Relaxed structures from a DFT study of a free-standing (101) film of 4 cation layers cut from polar orthorhombic (Pca21) ZrO2; polar axis c, bare

They can include metastable forms, forms that only their symmetry keeps from distorting, and reference structures, such as a clean host or a free molecule. Many lattices were held, and may come from another functional. Learned potentials proposed many of the starting structures, and made any amorphous part.

A film (16 O and 8 Zr atoms), relaxed in r2SCAN+rVV10:
24
Lattice="5.0622 0 0 0 7.3253 0 0 0 20.4" pbc="T T F"
O 4.724 2.889 7.017
O 2.219 2.077 7.214
O 2.45 5.773 7.191
Zr 1.418 0.203 7.466
Zr 1.116 4.085 7.588
O 0.014 5.931 7.568
Zr 3.737 2.237 8.673
O 0.275 0.95 8.933
O 2.715 0.22 9.022
O 2.541 3.956 9.049
Zr 3.708 5.664 9.058
O 0.01 3.95 9.386
O 2.79 2.085 10.712
O 4.751 6.478 10.721
Zr 1.393 0.346 10.799
O 2.365 5.686 10.875
Zr 1.474 3.801 11.216
O 0.325 2.02 11.476
O 2.357 0.334 12.54
Zr 3.849 5.897 12.51
Zr 3.732 1.845 12.576
O 0.249 4.568 12.551
O 2.835 3.712 12.79
O 4.646 0.148 13.383

A film (16 O and 8 Zr atoms), relaxed in r2SCAN+rVV10:
24
Lattice="5.0622 0 0 0 7.3253 0 0 0 21.4" pbc="T T F"
O 1.99 5.929 6.987
O 4.665 3.243 7.834
O 2.205 2.09 7.871
Zr 1.296 4.219 7.883
Zr 1.408 0.193 8.092
O 0.185 5.881 8.697
Zr 3.708 2.353 9.406
O 2.472 4.188 9.48
O 2.661 0.02 9.62
O 0.199 1.042 9.611
Zr 3.849 5.585 10.119
O 4.845 3.862 10.554
O 2.668 2.11 11.341
Zr 1.361 0.35 11.414
O 2.317 5.579 11.703
O 4.683 6.576 11.714
Zr 1.288 3.774 12.106
O 0.279 1.911 12.366
O 2.254 0.286 13.183
Zr 3.624 1.77 13.351
O 0.155 4.594 13.478
Zr 3.699 5.875 13.454
O 2.733 3.582 13.635
O 4.347 0.124 14.413
